Relaxed point defects in ZnIn2SnO6 (R3)

Each is one defect in a periodic cell, named by the atoms that it adds and removes. Nearby atoms may have rearranged, and its site needn't be the most stable one. Unless it was free, the lattice is the bulk crystal's, which may come from another functional.

One O vacancy (In12O35Sn6Zn6, charge +2), relaxed in r2SCAN:
59
Lattice="-2.694 7.7768 -4.7818 -5.3879 6.2214 4.7818 5.3879 6.2214 4.7818" pbc="T T T"
In -2.722 10.868 -2.264
O -1.912 6.051 -1.37
O -4.631 10.707 -1.359
O 0.758 10.705 -1.37
O -1.613 9.307 -1.325
Zn 0.006 12.451 -0.723
Zn -0.03 3.098 -0.62
Zn -2.714 7.754 -0.612
Zn -5.417 12.437 -0.639
Sn -2.687 4.676 0.041
Sn -8.06 14.005 0.014
Sn -2.692 13.999 0.039
Sn -0.045 9.362 0.068
O -0.85 4.478 0.945
O 1.695 12.465 0.88
O -0.764 1.627 0.978
O -3.421 6.322 0.978
O -1.06 7.881 1.033
O -3.622 9.059 0.957
O 1.758 9.174 1.037
O -6.069 10.966 0.992
O -0.798 11.029 1.013
O -6.259 13.781 0.965
O -0.898 13.798 1.015
O -3.673 12.552 1.089
In -2.772 10.782 1.669
In 0.008 6.224 1.771
In 2.763 10.878 1.777
In -5.379 15.487 1.82
In -0.022 15.567 1.76
In 0.171 12.449 2.346
In -2.671 7.759 2.545
In -5.379 12.447 2.531
In -2.711 17.126 2.483
In 2.699 7.777 2.552
O 0.818 4.856 3.39
O -1.582 6.18 3.438
O 3.809 6.207 3.394
O -4.606 7.635 3.404
O 0.782 7.594 3.414
O 3.512 9.531 3.413
O -1.868 9.654 3.386
O -4.179 10.917 3.412
O 1.096 10.897 3.4
O 0.775 14.152 3.393
O -1.63 15.524 3.415
O -4.588 14.185 3.471
Zn 0.023 9.343 4.128
Zn -2.807 14.205 4.34
Sn -0.025 15.527 4.788
Sn -2.771 10.753 4.927
O -0.767 7.903 5.728
O 1.617 9.421 5.734
O -0.909 10.76 5.695
O -3.401 12.546 5.652
O -1.118 14.048 5.694
O -3.8 9.302 5.775
In 0.019 12.467 6.544
O 0.807 11.087 8.159

One O vacancy (In12O35Sn6Zn6, charge +1, atomic moments summing to 0.6 μB), loosely relaxed in r2SCAN:
59
Lattice="-2.694 7.7768 -4.7818 -5.3879 6.2214 4.7818 5.3879 6.2214 4.7818" pbc="T T T"
Sn -2.702 7.771 -4.744
In -2.705 10.879 -2.27
O -1.905 6.054 -1.362
O -1.601 9.3 -1.361
O -4.621 10.719 -1.359
O 0.771 10.706 -1.375
Zn 0.004 12.439 -0.663
Zn -0.014 3.102 -0.624
Zn -2.714 7.759 -0.623
Zn -5.417 12.442 -0.639
Sn -2.685 4.669 0.038
Sn -0.024 9.338 0.04
Sn -2.694 13.997 0.03
O 1.983 6.339 0.887
O -0.752 1.651 0.973
O -0.857 4.482 0.951
O -3.429 6.314 0.982
O -1.059 7.864 1.001
O -3.602 9.102 0.967
O 1.786 9.162 0.999
O -6.119 10.977 0.981
O -0.774 10.998 0.962
O -3.701 12.537 1.043
O 1.617 12.521 0.973
O -6.271 13.794 0.964
O -0.904 13.814 0.985
In -2.721 10.822 1.715
In 0.016 6.224 1.764
In 2.701 10.906 1.782
In -5.385 15.516 1.792
In -0.004 15.546 1.771
In -2.682 7.758 2.525
In 2.704 7.784 2.539
In -5.383 12.44 2.511
In -0.022 12.434 2.491
In -2.701 17.107 2.489
O 0.821 4.859 3.387
O -1.585 6.182 3.424
O 3.798 6.2 3.405
O -4.609 7.614 3.416
O 0.781 7.597 3.401
O 3.517 9.531 3.408
O -1.862 9.584 3.389
O -4.209 10.898 3.403
O 1.112 10.877 3.411
O -4.573 14.18 3.437
O 0.793 14.181 3.407
O -1.613 15.517 3.414
Zn 0.03 9.335 4.134
Zn -2.761 14.133 4.292
Sn -0.013 15.544 4.804
Sn -2.718 10.815 4.862
O -0.762 7.894 5.725
O 1.635 9.409 5.748
O -0.886 10.731 5.722
O -1.092 14.061 5.721
O -3.767 9.366 5.757
In 0.01 12.454 6.557
O 0.793 11.074 8.189

One Zn vacancy (In12O36Sn6Zn5, charge -2), loosely relaxed in r2SCAN:
59
Lattice="-2.694 7.7768 -4.7818 -5.3879 6.2214 4.7818 5.3879 6.2214 4.7818" pbc="T T T"
Sn -2.692 7.78 -4.724
In -2.699 10.842 -2.266
O -1.908 5.918 -1.448
O -1.5 9.392 -1.424
O -4.616 10.75 -1.382
O 0.822 10.732 -1.345
Zn -0.001 3.111 -0.655
Zn -0.004 12.419 -0.613
Zn -5.403 12.451 -0.633
Sn -2.691 4.716 0.001
Sn -5.325 9.297 -0.002
Sn -0.059 9.304 0.018
Sn -2.711 13.999 0.034
O -0.759 1.665 0.947
O -6.111 10.963 0.935
O -0.886 4.469 0.972
O 1.962 6.303 0.996
O 1.79 9.143 0.965
O -0.744 10.991 0.989
O -3.761 12.543 0.993
O 1.629 12.51 0.956
O -6.258 13.822 0.957
O -0.91 13.805 0.959
O -3.469 6.208 1.094
O -0.95 7.874 1.102
O -3.645 9.233 1.095
In 2.716 10.864 1.749
In 0.008 6.186 1.79
In -2.69 10.92 1.799
In -5.392 15.568 1.792
In -0.018 15.55 1.767
In -2.694 7.774 2.371
In 2.687 7.77 2.497
In -5.432 12.452 2.518
In 0.042 12.461 2.528
In -2.682 17.121 2.5
O 0.706 14.235 3.336
O 0.801 4.842 3.421
O -1.594 6.215 3.423
O 3.79 6.198 3.425
O -4.596 7.599 3.423
O 0.802 7.588 3.448
O -1.894 9.509 3.423
O 3.497 9.466 3.425
O 1.085 10.838 3.404
O -4.289 10.904 3.448
O -1.906 12.279 3.428
O -4.56 14.174 3.416
O -1.619 15.568 3.426
Zn -0.005 9.316 4.128
Zn -2.688 14.022 4.152
Sn -2.691 10.882 4.811
O -3.754 9.424 5.743
O 1.638 9.416 5.738
O -1.058 14.074 5.75
O -0.754 7.881 5.759
O -0.896 10.707 5.762
In -0.015 12.442 6.585
O 0.786 11.069 8.234

One Zn vacancy (In12O36Sn6Zn5, charge -1, atomic moments summing to 0.9 μB), loosely relaxed in r2SCAN:
59
Lattice="-2.694 7.7768 -4.7818 -5.3879 6.2214 4.7818 5.3879 6.2214 4.7818" pbc="T T T"
Sn -2.693 7.782 -4.729
In -2.713 10.862 -2.273
O -1.896 5.922 -1.44
O -1.489 9.401 -1.423
O -4.625 10.741 -1.383
O 0.797 10.722 -1.349
Zn 0.005 3.112 -0.645
Zn -0.008 12.424 -0.608
Zn -5.404 12.452 -0.636
Sn -2.711 4.707 0.031
Sn -5.333 9.312 0.016
Sn -0.044 9.289 0.039
Sn -2.707 13.995 0.03
O -6.122 10.978 0.941
O -0.756 1.664 0.958
O -0.891 4.477 0.959
O 1.961 6.305 0.994
O 1.803 9.14 0.961
O -0.738 10.984 0.978
O -3.752 12.534 0.985
O 1.628 12.516 0.963
O -6.262 13.816 0.962
O -0.905 13.8 0.964
O -3.473 6.22 1.088
O -0.958 7.868 1.098
O -3.638 9.228 1.082
In 2.699 10.867 1.73
In 0.01 6.187 1.794
In -2.68 10.915 1.798
In -0.017 15.548 1.759
In -5.381 15.558 1.764
In -2.693 7.772 2.387
In 2.689 7.774 2.498
In 0.028 12.444 2.523
In -5.396 12.455 2.502
In -2.688 17.12 2.495
O 0.694 14.227 3.349
O 0.804 4.839 3.418
O -1.594 6.211 3.424
O 3.782 6.205 3.433
O -4.602 7.605 3.424
O 0.808 7.592 3.448
O -1.895 9.512 3.424
O 3.506 9.509 3.419
O 1.098 10.84 3.403
O -4.29 10.897 3.443
O -1.909 12.277 3.427
O -4.561 14.181 3.414
O -1.611 15.558 3.427
Zn -0.008 9.315 4.124
Zn -2.686 14.012 4.154
Sn -2.691 10.88 4.816
O -3.757 9.419 5.749
O 1.634 9.405 5.74
O -0.743 7.881 5.757
O -0.892 10.705 5.766
O -1.06 14.083 5.753
In -0.022 12.446 6.587
O 0.78 11.066 8.231

One Sn vacancy (In12O36Sn5Zn6, charge -4), loosely relaxed in r2SCAN:
59
Lattice="-2.694 7.7768 -4.7818 -5.3879 6.2214 4.7818 5.3879 6.2214 4.7818" pbc="T T T"
In -2.733 10.939 -2.231
O -1.585 9.32 -1.366
O 0.758 10.699 -1.412
O -1.914 6.077 -1.334
O -4.655 10.753 -1.308
Zn -2.705 7.789 -0.687
Zn -0.033 2.933 -0.551
Zn 0.208 12.526 -0.593
Zn -5.573 12.531 -0.547
Sn 0.017 9.36 -0.002
Sn -2.697 13.98 0.027
O 1.908 6.371 0.882
O -3.529 9.15 0.871
O -0.702 1.881 1.044
O -0.92 4.587 0.994
O -3.495 6.3 0.988
O -1.025 7.872 0.97
O 1.819 9.212 0.971
O -6.103 10.9 1.047
O -0.81 10.912 0.991
O 1.447 12.441 1.002
O -3.66 12.49 1.005
O -6.116 13.667 1.037
O -0.943 13.848 1.013
In 2.7 11.035 1.723
In -5.52 15.481 1.686
In 0.12 15.517 1.712
In 0.03 6.24 1.793
In -2.717 10.836 1.809
In -2.699 17.03 2.449
In -2.667 7.76 2.456
In 2.689 7.868 2.469
In -5.351 12.432 2.532
In -0.011 12.421 2.486
O 3.608 6.275 3.292
O -4.493 7.749 3.309
O 0.853 4.869 3.422
O -1.575 6.19 3.416
O 0.746 7.631 3.393
O -1.865 9.515 3.429
O 3.505 9.592 3.398
O -4.274 10.852 3.443
O 1.096 10.859 3.433
O -1.903 12.252 3.409
O -4.544 14.193 3.449
O 0.81 14.181 3.399
O -1.581 15.472 3.391
Zn 0.003 9.347 4.17
Zn -2.667 13.975 4.161
Sn -2.665 10.902 4.843
Sn 2.667 10.896 4.827
Sn -0.006 15.524 4.803
O -0.8 7.854 5.734
O 1.648 9.323 5.667
O -1.026 14.04 5.747
O -3.716 9.485 5.815
O -0.864 10.745 5.755
In -0.007 12.437 6.963
O 0.837 10.878 8.087

One Sn vacancy (In12O36Sn5Zn6, charge -3, atomic moments summing to 0.9 μB), loosely relaxed in r2SCAN:
59
Lattice="-2.694 7.7768 -4.7818 -5.3879 6.2214 4.7818 5.3879 6.2214 4.7818" pbc="T T T"
In -2.717 10.934 -2.222
O -1.588 9.314 -1.373
O 0.755 10.703 -1.405
O -1.918 6.075 -1.342
O -4.653 10.76 -1.326
Zn -2.703 7.787 -0.678
Zn -0.018 2.963 -0.569
Zn 0.178 12.514 -0.6
Zn -5.534 12.515 -0.543
Sn 0.015 9.354 0.002
Sn -2.697 13.985 0.026
O 1.913 6.366 0.894
O -3.531 9.153 0.878
O -0.722 1.869 1.019
O -0.916 4.552 0.998
O -3.488 6.297 0.994
O -1.027 7.864 0.968
O 1.822 9.208 0.968
O -6.102 10.915 1.034
O -0.797 10.924 0.992
O 1.448 12.431 0.985
O -3.68 12.495 0.996
O -6.121 13.681 1.022
O -0.939 13.839 1.011
In 2.704 11.016 1.728
In -5.5 15.491 1.695
In 0.085 15.521 1.726
In 0.027 6.231 1.793
In -2.716 10.843 1.807
In -2.664 7.764 2.462
In 2.688 7.863 2.469
In -5.355 12.432 2.538
In -0.013 12.427 2.502
In -2.71 17.033 2.456
O 3.617 6.257 3.291
O -4.502 7.742 3.313
O 0.853 4.869 3.425
O -1.576 6.187 3.414
O 0.752 7.629 3.396
O -1.867 9.519 3.43
O 3.509 9.582 3.406
O -4.278 10.852 3.446
O 1.1 10.862 3.427
O -1.911 12.254 3.411
O -4.546 14.195 3.442
O 0.815 14.191 3.393
O -1.583 15.482 3.396
Zn 0.003 9.349 4.165
Zn -2.67 13.977 4.16
Sn -2.667 10.9 4.847
Sn 2.67 10.898 4.824
Sn -0.004 15.525 4.808
O -0.794 7.859 5.733
O 1.641 9.342 5.687
O -1.028 14.043 5.748
O -3.728 9.476 5.812
O -0.862 10.745 5.763
In -0.003 12.445 6.927
O 0.846 10.893 8.111

One In vacancy (In11O36Sn6Zn6, charge -3), loosely relaxed in r2SCAN:
59
Lattice="-2.694 7.7768 -4.7818 -5.3879 6.2214 4.7818 5.3879 6.2214 4.7818" pbc="T T T"
In -2.535 10.81 -2.327
O -1.905 6.053 -1.369
O -4.554 10.704 -1.364
O -1.712 9.291 -1.201
O 0.796 10.84 -1.206
Zn -5.436 12.429 -0.662
Zn -2.718 7.751 -0.582
Zn -0.009 12.501 -0.593
Sn -0.004 9.339 -0.091
Sn -2.677 4.664 0.03
Sn -5.382 9.337 0.029
Sn -8.036 14.005 0.047
Sn -2.724 14.023 0.032
O -6.257 13.693 0.839
O -0.765 1.633 0.979
O -0.909 4.495 0.993
O -3.445 6.323 0.964
O 1.995 6.296 1.028
O -1.04 7.864 1.012
O -3.632 9.127 1.043
O 1.805 9.182 1.006
O -6.123 10.954 0.981
O -0.753 10.964 1.016
O -3.721 12.518 0.955
O 1.648 12.573 1.044
O -0.881 13.821 0.973
In 0.023 6.214 1.762
In -2.709 10.882 1.765
In 2.709 10.91 1.762
In -0.002 15.573 1.794
In -5.383 12.644 2.434
In -2.873 17.001 2.445
In -2.673 7.769 2.547
In 2.706 7.801 2.498
In -0.008 12.417 2.5
O 0.807 4.856 3.424
O -1.582 6.171 3.371
O 3.806 6.246 3.445
O -4.621 7.595 3.374
O 0.805 7.596 3.377
O -1.889 9.54 3.387
O 3.54 9.526 3.416
O 1.112 10.855 3.433
O -4.301 10.969 3.353
O -1.895 12.263 3.434
O 0.782 14.162 3.437
O -1.587 15.544 3.413
O -4.495 14.118 3.574
Zn -5.333 9.375 4.146
Zn -0.012 9.296 4.174
Zn -2.659 13.976 4.186
Sn -2.725 10.854 4.814
O -0.653 7.926 5.649
O -3.866 9.468 5.637
O -0.903 10.723 5.729
O -1.051 14.064 5.747
O 1.667 9.437 5.77
In -0.005 12.409 6.575
O 0.739 11.008 8.134

One In vacancy (In11O36Sn6Zn6, charge -2, atomic moments summing to 0.9 μB), loosely relaxed in r2SCAN:
59
Lattice="-2.694 7.7768 -4.7818 -5.3879 6.2214 4.7818 5.3879 6.2214 4.7818" pbc="T T T"
Sn -2.669 7.792 -4.74
In -2.547 10.805 -2.314
O -1.909 6.053 -1.372
O -4.56 10.714 -1.364
O -1.704 9.273 -1.218
O 0.775 10.837 -1.233
Zn -5.431 12.423 -0.655
Zn 0.044 3.155 -0.637
Zn -2.722 7.746 -0.572
Zn -0.012 12.504 -0.596
Sn -0.005 9.337 -0.083
Sn -2.678 4.662 0.031
Sn -5.381 9.338 0.032
Sn -2.72 14.002 0.028
O -6.252 13.702 0.832
O -0.765 1.639 0.983
O -0.898 4.481 0.987
O -3.439 6.318 0.969
O 1.988 6.3 1.021
O -1.037 7.862 1.01
O -3.629 9.13 1.041
O 1.803 9.185 1.001
O -6.118 10.975 0.978
O -0.752 10.965 1.008
O -3.73 12.517 0.966
O 1.648 12.568 1.032
O -0.887 13.819 0.971
In 0.018 6.212 1.761
In -2.703 10.878 1.768
In 2.709 10.911 1.762
In -0.005 15.566 1.794
In -2.672 7.77 2.549
In 2.7 7.802 2.497
In -0.005 12.417 2.498
In -5.381 12.633 2.455
In -2.861 17.014 2.466
O 0.808 4.853 3.413
O -1.585 6.164 3.377
O 3.803 6.243 3.434
O -4.624 7.601 3.381
O 0.796 7.599 3.392
O -1.882 9.538 3.396
O 3.542 9.526 3.415
O 1.109 10.846 3.434
O -4.3 10.956 3.369
O -1.895 12.264 3.431
O 0.784 14.166 3.435
O -1.587 15.55 3.413
O -4.485 14.134 3.55
Zn -0.004 9.302 4.178
Zn -2.652 13.979 4.185
Sn -2.707 10.866 4.814
O -0.659 7.93 5.642
O -3.865 9.463 5.628
O -0.89 10.715 5.734
O -1.054 14.07 5.747
O 1.652 9.429 5.767
In -0.002 12.418 6.572
O 0.752 11.018 8.152

One interstitial O atom (In12O37Sn6Zn6, charge -2), loosely relaxed in r2SCAN:
61
Lattice="-2.694 7.7768 -4.7818 -5.3879 6.2214 4.7818 5.3879 6.2214 4.7818" pbc="T T T"
Sn -2.598 7.903 -4.553
O -2.002 8.713 -2.633
In -2.661 10.771 -2.306
O -1.864 6.06 -1.371
O -4.638 10.701 -1.389
O 0.689 10.674 -1.421
Zn -2.583 7.884 -0.898
Zn -5.41 12.426 -0.831
Zn 0.051 12.459 -0.59
O -1.972 9.813 -0.44
Sn -2.664 4.693 0.029
Sn -2.67 13.952 -0.008
Sn -0.019 9.361 0.067
O -1.042 1.835 0.636
O -5.957 13.639 0.665
O 1.974 6.332 0.94
O 1.816 9.135 0.941
O -6.202 10.948 0.946
O -0.888 4.483 0.995
O -3.462 6.294 1.004
O -1.01 7.821 0.988
O -3.609 12.455 0.98
O 1.693 12.617 1.026
O -0.889 13.82 0.978
O -0.454 11.064 1.133
O -3.862 9.145 1.292
In -2.542 10.769 1.544
In -5.379 15.474 1.646
In 0.052 6.186 1.752
In 2.645 10.905 1.765
In -0.059 15.588 1.756
In -5.34 12.394 2.381
In -2.685 7.75 2.455
In 2.737 7.763 2.525
In -2.75 17.101 2.492
In 0.01 12.508 2.589
O -1.524 6.192 3.342
O -1.842 9.521 3.342
O 3.48 9.58 3.331
O 0.86 4.838 3.372
O 3.819 6.189 3.426
O 0.818 7.612 3.417
O -4.31 10.899 3.439
O 1.128 10.91 3.449
O -1.932 12.285 3.381
O -4.686 14.207 3.386
O 0.819 14.239 3.43
O -1.634 15.513 3.403
O -4.554 7.572 3.494
Zn -5.399 9.348 4.058
Zn 0.03 9.344 4.138
Zn -2.757 13.976 4.147
Sn -2.695 10.893 4.732
Sn -0.033 15.535 4.835
O -0.715 7.847 5.722
O -3.709 9.422 5.715
O -0.91 10.699 5.721
O -1.069 14.018 5.747
O 1.597 9.466 5.752
In -0.007 12.409 6.644
O 0.737 11.034 8.201

One interstitial O atom (In12O37Sn6Zn6, charge -1, atomic moments summing to 0.9 μB), loosely relaxed in r2SCAN:
61
Lattice="-2.694 7.7768 -4.7818 -5.3879 6.2214 4.7818 5.3879 6.2214 4.7818" pbc="T T T"
Sn -2.652 7.865 -4.632
O -1.855 8.549 -2.527
In -2.682 10.814 -2.337
O -1.869 6.025 -1.363
O -4.64 10.706 -1.397
O 0.715 10.693 -1.41
Zn -2.626 7.817 -0.751
Zn -5.399 12.413 -0.758
O -1.941 9.782 -0.612
Zn 0.028 12.461 -0.617
Sn -2.676 4.676 0.031
Sn -2.669 13.959 -0.016
Sn -0.014 9.363 0.059
O -6.034 13.718 0.698
O -0.942 1.803 0.764
O 1.958 6.334 0.932
O 1.81 9.15 0.947
O -6.17 10.981 0.945
O -0.878 4.49 0.964
O -3.453 6.309 0.98
O -1.043 7.836 0.961
O -3.676 12.479 0.951
O 1.678 12.584 1.009
O -0.883 13.814 0.963
O -0.564 11.044 1.099
O -3.781 9.127 1.196
In -2.609 10.81 1.62
In 0.026 6.204 1.747
In -5.316 15.534 1.668
In 2.671 10.896 1.774
In -0.058 15.572 1.763
In -5.359 12.429 2.431
In -2.692 7.755 2.485
In 2.716 7.763 2.502
In -2.72 17.123 2.503
In 0.011 12.484 2.564
O 0.846 4.852 3.359
O -1.555 6.188 3.363
O 3.813 6.206 3.43
O 0.797 7.61 3.395
O -1.857 9.514 3.374
O 3.486 9.544 3.357
O -4.279 10.888 3.399
O 1.12 10.892 3.435
O -1.933 12.282 3.378
O -4.648 14.22 3.388
O 0.818 14.225 3.418
O -1.625 15.527 3.408
O -4.583 7.594 3.468
Zn 0.023 9.337 4.136
Zn -5.399 9.358 4.053
Zn -2.735 13.987 4.142
Sn -2.693 10.895 4.753
Sn -0.023 15.545 4.823
O -0.683 7.861 5.72
O -3.723 9.409 5.727
O -0.91 10.708 5.741
O -1.069 14.041 5.741
O 1.607 9.451 5.752
In -0.002 12.43 6.614
O 0.762 11.064 8.201

One interstitial Zn atom (In12O36Sn6Zn7, charge +2), loosely relaxed in r2SCAN:
61
Lattice="-2.694 7.7768 -4.7818 -5.3879 6.2214 4.7818 5.3879 6.2214 4.7818" pbc="T T T"
Sn -2.689 7.759 -4.703
In -2.687 10.902 -2.015
O -4.676 10.76 -1.375
O -1.901 6 -1.343
O -1.602 9.292 -1.27
O 0.782 10.705 -1.303
Zn -2.664 7.713 -0.625
Zn 0.023 12.442 -0.593
Zn -5.366 12.509 -0.637
Zn 0.008 3.127 -0.006
Sn -2.703 4.681 0.079
Sn 0.007 9.326 0.101
Sn -2.698 14.018 0.099
O 1.954 6.334 0.996
O -3.435 6.359 0.997
O -1.07 7.848 1.01
O 1.838 9.118 1.003
O -0.737 10.982 1.025
O -3.771 12.504 0.999
O 1.63 12.519 1.001
O -6.263 13.804 0.992
O -0.879 13.805 1.003
O -0.679 1.613 1.127
O -0.947 4.482 1.134
O -3.728 9.213 1.116
O -6.117 10.811 1.133
In -0.002 15.56 1.691
In 0.013 6.228 1.834
In -2.662 10.916 1.825
In 2.647 10.886 1.804
In -5.399 15.551 1.84
In -2.645 7.775 2.546
Zn -5.382 9.322 2.461
In -0.002 12.441 2.538
In -5.391 12.467 2.529
In -2.71 17.105 2.536
In 2.664 7.748 2.552
O 1.122 10.862 3.442
O 0.86 14.186 3.394
O -1.619 15.479 3.378
O 0.831 4.893 3.488
O -1.567 6.225 3.461
O 3.83 6.219 3.454
O 0.773 7.621 3.465
O -4.593 7.687 3.487
O -1.903 9.544 3.457
O 3.581 9.465 3.504
O -4.346 10.833 3.49
O -1.924 12.286 3.47
O -4.612 14.187 3.452
Zn -0.009 9.34 4.181
Zn -2.762 13.988 4.152
Sn -0.018 15.536 4.643
Sn -2.674 10.893 4.873
O -0.769 7.888 5.797
O 1.622 9.425 5.771
O -0.87 10.705 5.786
O -3.729 9.481 5.928
O -0.937 14.168 5.912
In 0.022 12.403 6.596
O 0.827 11.076 8.239

One interstitial Sn atom (In12O36Sn7Zn6, charge +4), loosely relaxed in r2SCAN:
61
Lattice="-2.694 7.7768 -4.7818 -5.3879 6.2214 4.7818 5.3879 6.2214 4.7818" pbc="T T T"
Sn -2.682 7.698 -4.692
In -2.688 10.895 -1.792
O -4.704 10.773 -1.412
O -1.91 5.968 -1.34
O -1.584 9.261 -1.267
O 0.775 10.701 -1.308
Zn -2.659 7.699 -0.632
Zn 0.03 12.446 -0.584
Zn -5.369 12.516 -0.628
Sn 0.01 3.127 -0.012
Sn 0.028 9.31 0.116
Sn -2.708 14.026 0.117
O 1.96 6.323 0.997
O -3.453 6.398 1.015
O -1.064 7.834 1.013
O 1.864 9.103 1.013
O -0.725 10.974 1.012
O -3.78 12.484 1
O 1.614 12.507 0.997
O -6.266 13.814 0.996
O -0.877 13.791 0.991
O -0.659 1.612 1.14
O -0.961 4.472 1.138
O -3.723 9.236 1.075
O -6.138 10.816 1.094
O 1.646 3.282 1.161
In -0.025 15.554 1.651
In -2.638 10.913 1.811
In 2.636 10.887 1.787
In 0.028 6.237 1.856
In -5.385 15.543 1.865
Zn -5.378 9.333 2.279
In 2.664 7.735 2.543
In -2.624 7.787 2.54
In -0.008 12.44 2.533
In -5.407 12.469 2.517
In -2.711 17.106 2.539
O 0.879 14.187 3.347
O -1.635 15.463 3.336
O 1.125 10.843 3.426
O -1.948 12.284 3.447
O 0.838 4.911 3.494
O -1.564 6.222 3.456
O 3.859 6.24 3.462
O 0.787 7.618 3.474
O -1.926 9.563 3.459
O -4.617 14.168 3.456
O -4.59 7.792 3.564
O 3.662 9.42 3.58
O -4.425 10.785 3.563
Zn -2.771 13.994 4.13
Zn -0.013 9.317 4.171
Sn -0.034 15.522 4.565
Sn -2.614 10.927 4.882
Sn 2.618 10.943 4.877
O -0.782 7.904 5.783
O 1.62 9.433 5.763
O -0.842 10.7 5.786
O -0.931 14.159 5.884
In 0.007 12.407 6.597
O 0.837 11.105 8.217

One interstitial Sn atom (In12O36Sn7Zn6, charge +2), loosely relaxed in r2SCAN:
61
Lattice="-2.694 7.7768 -4.7818 -5.3879 6.2214 4.7818 5.3879 6.2214 4.7818" pbc="T T T"
O -3.417 9.197 -3.674
Sn -2.675 7.762 -2.309
O -1.813 6.112 -1.377
O -4.578 10.648 -1.443
O 0.791 10.76 -1.382
O -1.697 9.327 -1.304
Zn -5.313 12.363 -0.734
Zn -0.083 12.443 -0.735
Sn -2.671 4.662 0.019
Sn -5.419 9.388 0.015
Sn 0.071 9.37 0.037
Sn -2.652 14.01 0.027
Zn -2.655 7.912 0.165
O -0.846 4.496 0.905
O 1.919 6.365 0.929
O 1.863 9.145 0.922
O -0.721 11.037 0.897
O -6.116 11.095 0.898
O -3.729 12.515 0.912
O -0.813 13.786 0.916
O -3.311 6.304 1.079
O -3.712 9.195 1.142
O 1.837 12.645 1.102
O -6.463 13.951 1.096
O -0.983 8.014 1.153
In 2.759 10.805 1.749
In -5.288 15.644 1.745
In -0.091 15.583 1.713
In -0.011 6.262 1.763
In -2.652 10.892 1.757
In 0.006 3.214 2.44
In 2.695 7.762 2.467
In -5.243 12.447 2.455
In -0.073 12.39 2.477
In -2.679 17.152 2.463
In -2.679 7.815 2.846
O 3.767 6.107 3.253
O -4.705 7.693 3.31
O 0.792 4.899 3.361
O 0.808 7.614 3.415
O 3.532 9.514 3.399
O -1.826 9.602 3.426
O -4.228 10.901 3.393
O 1.171 10.92 3.367
O -1.944 12.316 3.385
O -4.606 14.252 3.368
O -1.574 15.555 3.363
O -1.584 6.183 3.461
O 0.863 14.1 3.454
Zn -5.356 9.452 4.048
Zn 0.058 9.351 4.108
Zn -2.695 14.029 4.11
Sn -2.686 10.941 4.819
O -0.69 7.893 5.729
O -3.763 9.397 5.692
O 1.625 9.442 5.7
O -0.857 10.716 5.7
O -1.081 14.115 5.685
In 0.039 12.488 6.307
O 0.924 11.102 8.063
Sn -0.02 12.426 9.248

One interstitial Sn atom (In12O36Sn7Zn6, charge +3, atomic moments summing to 0.8 μB), loosely relaxed in r2SCAN:
61
Lattice="-2.694 7.7768 -4.7818 -5.3879 6.2214 4.7818 5.3879 6.2214 4.7818" pbc="T T T"
In -2.69 10.898 -1.796
O -4.713 10.772 -1.421
O -1.91 5.972 -1.338
O -1.584 9.261 -1.266
O 0.778 10.702 -1.309
Zn -2.659 7.702 -0.63
Zn 0.028 12.442 -0.588
Zn -5.366 12.513 -0.627
Sn 0.013 3.128 -0.032
Sn 0.027 9.312 0.112
Sn 2.707 13.909 0.092
Sn -2.708 14.025 0.113
O 1.962 6.332 0.999
O -3.458 6.404 1.009
O -1.062 7.836 1.012
O 1.863 9.105 1.011
O -0.728 10.974 1.011
O -3.777 12.483 0.993
O 1.612 12.498 0.997
O -6.26 13.807 0.995
O -0.878 13.788 0.99
O -0.646 1.615 1.144
O -0.962 4.464 1.14
O -3.724 9.23 1.082
O -6.131 10.814 1.1
O 1.644 3.29 1.164
In -0.023 15.554 1.641
In -2.64 10.917 1.815
In 2.639 10.885 1.795
In 0.026 6.236 1.853
In -5.39 15.542 1.862
Zn -5.375 9.335 2.287
In -2.623 7.783 2.543
In -0.008 12.439 2.531
In -5.401 12.472 2.523
In -2.71 17.103 2.538
In 2.661 7.738 2.551
O 0.883 14.188 3.34
O -1.636 15.453 3.328
O 1.114 10.845 3.425
O 0.843 4.914 3.49
O -1.565 6.218 3.455
O 3.852 6.236 3.467
O 0.781 7.621 3.474
O -1.925 9.562 3.464
O -1.938 12.292 3.451
O -4.61 14.173 3.457
O -4.586 7.768 3.561
O 3.638 9.429 3.577
O -4.409 10.801 3.56
Zn -2.768 13.995 4.141
Zn -0.016 9.32 4.174
Sn -0.034 15.52 4.558
Sn -2.61 10.935 4.882
Sn 2.609 10.944 4.876
O -0.785 7.904 5.782
O 1.613 9.429 5.761
O -0.84 10.704 5.787
O -0.933 14.166 5.892
In 0.008 12.408 6.606
O 0.839 11.091 8.22

One interstitial In atom (In13O36Sn6Zn6, charge +3), loosely relaxed in r2SCAN:
61
Lattice="-2.694 7.7768 -4.7818 -5.3879 6.2214 4.7818 5.3879 6.2214 4.7818" pbc="T T T"
Sn -2.685 7.703 -4.691
In -2.688 10.898 -1.875
O -4.695 10.766 -1.401
O -1.904 5.984 -1.341
O -1.589 9.274 -1.262
O 0.786 10.7 -1.294
Zn -2.663 7.704 -0.634
Zn 0.024 12.436 -0.591
Zn -5.362 12.515 -0.639
In 0.014 3.125 -0.024
Sn -2.753 4.709 0.09
Sn 0.019 9.318 0.114
Sn -2.704 14.027 0.114
O 1.954 6.33 0.996
O -3.448 6.387 1
O -1.065 7.842 1.015
O 1.849 9.103 1.004
O -0.739 10.976 1.019
O -3.775 12.496 0.99
O 1.622 12.491 1
O -6.26 13.813 0.993
O -0.878 13.792 0.995
O -3.726 9.229 1.081
O -6.13 10.814 1.097
O -0.666 1.557 1.173
O -0.997 4.502 1.175
In -0.014 15.552 1.66
In 0.019 6.234 1.85
In -2.657 10.92 1.825
In 2.645 10.869 1.804
In -5.387 15.549 1.858
Zn -5.378 9.331 2.318
In 2.661 7.735 2.545
In -2.631 7.784 2.536
In -0.005 12.437 2.532
In -5.4 12.472 2.514
In -2.708 17.106 2.536
O -1.631 15.465 3.343
O 1.116 10.853 3.435
O 0.868 14.176 3.371
O 0.833 4.906 3.496
O -1.566 6.233 3.468
O 3.842 6.227 3.466
O 0.779 7.617 3.472
O -4.588 7.704 3.49
O 3.586 9.456 3.508
O -1.915 9.554 3.465
O -4.354 10.832 3.491
O -1.93 12.293 3.461
O -4.619 14.179 3.453
Zn -2.774 13.997 4.141
Zn -0.011 9.324 4.175
Sn -0.033 15.525 4.583
Sn -2.622 10.922 4.883
O -0.774 7.902 5.791
O 1.62 9.423 5.762
O -0.839 10.713 5.79
O -0.94 14.163 5.888
O -3.69 9.521 5.98
In 0.02 12.417 6.608
O 0.835 11.082 8.23
